Relaxed surfaces of FeAs (Pnma)

Miller indices refer to the conventional cell with roughly a = 5.5 Å, b = 3.5 Å, c = 6.0 Å. A slab's termination, or an adsorbate's site, needn't be the most stable one. Unless it was free, the lattice is the bulk crystal's, which may come from another functional.

A (101) slab (12 As and 12 Fe atoms), relaxed in r2SCAN:
24
Lattice="3.3356 0 0 0 8.2165 0 0 0 25.33" pbc="T T F"
As 0.834 7.346 7.029
As 0.834 2.645 7.472
Fe 2.502 0.778 7.722
Fe 0.834 5.009 7.855
Fe 2.502 3.137 9.304
Fe 0.834 7.336 9.413
As 2.502 5.54 9.473
As 2.502 0.766 10.087
As 0.834 2.97 11.135
Fe 0.834 0.548 11.846
Fe 2.502 4.609 11.821
As 0.834 6.393 11.778
Fe 0.834 2.838 13.509
Fe 2.502 6.899 13.484
As 2.502 1.053 13.552
As 2.502 4.477 14.195
As 0.834 6.681 15.243
Fe 2.502 0.11 15.917
As 0.834 1.907 15.857
Fe 0.834 4.309 16.026
Fe 2.502 2.438 17.475
Fe 0.834 6.668 17.608
As 2.502 4.801 17.858
As 2.502 0.101 18.302

A (011) slab (16 As and 16 Fe atoms), relaxed in r2SCAN:
32
Lattice="5.531 0 0 0 6.9314 0 0 0 24.8093" pbc="T T F"
As 3.875 0.778 6.945
As 4.422 4.243 6.945
Fe 5.481 2.204 7.97
Fe 2.816 5.669 7.97
Fe 2.884 2.775 8.169
Fe 5.412 6.241 8.169
As 1.65 0.774 8.83
As 1.116 4.239 8.83
As 4.362 2.662 10.054
As 3.934 6.128 10.054
Fe 0.042 0.703 10.815
Fe 2.723 4.169 10.815
Fe 2.786 1.147 11.062
Fe 5.51 4.612 11.062
As 1.154 2.652 11.885
As 1.612 6.117 11.885
As 4.378 1.069 12.924
As 3.919 4.535 12.924
Fe 2.745 2.574 13.747
Fe 0.021 6.04 13.747
Fe 5.489 3.018 13.994
Fe 2.808 6.484 13.994
As 1.169 1.058 14.756
As 1.597 4.524 14.756
As 3.881 2.947 15.98
As 4.416 6.413 15.98
Fe 2.647 0.946 16.64
Fe 0.119 4.411 16.64
Fe 0.05 1.517 16.84
Fe 2.715 4.983 16.84
As 1.657 2.943 17.864
As 1.109 6.409 17.864

A (210) slab (20 As and 20 Fe atoms), relaxed in r2SCAN:
40
Lattice="6.076 0 0 0 8.6659 0 0 0 24.0906" pbc="T T F"
As 3.585 0.853 6.984
As 5.528 5.186 6.985
Fe 4.87 2.945 7.363
Fe 4.243 7.279 7.363
As 0.579 1.82 8.368
Fe 1.116 4.207 8.38
As 2.458 6.153 8.367
Fe 1.922 8.54 8.38
As 3.408 3.463 9.147
As 5.705 7.796 9.148
Fe 4.293 1.136 9.335
Fe 4.82 5.469 9.336
Fe 1.784 2.394 10.493
Fe 1.253 6.727 10.492
As 2.605 0.092 10.662
As 0.432 4.425 10.662
As 5.633 1.689 11.297
As 3.481 6.022 11.297
Fe 4.253 3.712 11.465
Fe 4.86 8.045 11.465
Fe 1.215 0.621 12.625
Fe 1.822 4.954 12.625
As 2.595 2.644 12.794
As 0.443 6.976 12.794
As 5.643 4.241 13.429
As 3.47 8.574 13.429
Fe 4.822 1.938 13.598
Fe 4.291 6.272 13.598
Fe 1.255 3.197 14.755
Fe 1.782 7.529 14.755
As 0.37 0.87 14.943
As 2.667 5.203 14.943
Fe 4.154 0.126 15.711
As 3.617 2.513 15.723
Fe 4.96 4.459 15.711
As 5.496 6.845 15.723
Fe 1.832 1.388 16.727
Fe 1.205 5.72 16.728
As 0.547 3.479 17.107
As 2.49 7.813 17.106

A (001) slab (16 As and 16 Fe atoms), relaxed in r2SCAN:
32
Lattice="5.531 0 0 0 6.6712 0 0 0 25.3873" pbc="T T F"
As 1.127 2.502 6.878
As 1.116 5.836 6.866
Fe 2.646 0.843 7.878
Fe 2.646 4.161 7.881
Fe 0.044 0.838 8.332
Fe 0.044 4.164 8.332
As 3.975 2.501 9.06
As 4.002 5.836 9.091
As 1.587 0.825 10.123
As 1.585 4.176 10.126
Fe 0.02 2.499 10.884
Fe 0.024 5.838 10.908
Fe 2.791 2.502 11.4
Fe 2.797 5.835 11.401
As 4.376 0.836 12.219
As 4.375 4.166 12.215
As 1.154 2.498 13.133
As 1.154 5.84 13.136
Fe 2.733 4.171 13.95
Fe 2.738 0.832 13.951
Fe 5.506 4.168 14.444
Fe 5.51 0.835 14.468
As 3.942 2.509 15.229
As 3.945 5.83 15.226
As 1.555 0.833 16.292
As 1.528 4.169 16.261
Fe 5.485 2.497 17.019
Fe 5.486 5.841 17.02
Fe 2.883 2.492 17.474
Fe 2.884 5.844 17.47
As 4.403 0.832 18.474
As 4.414 4.17 18.486
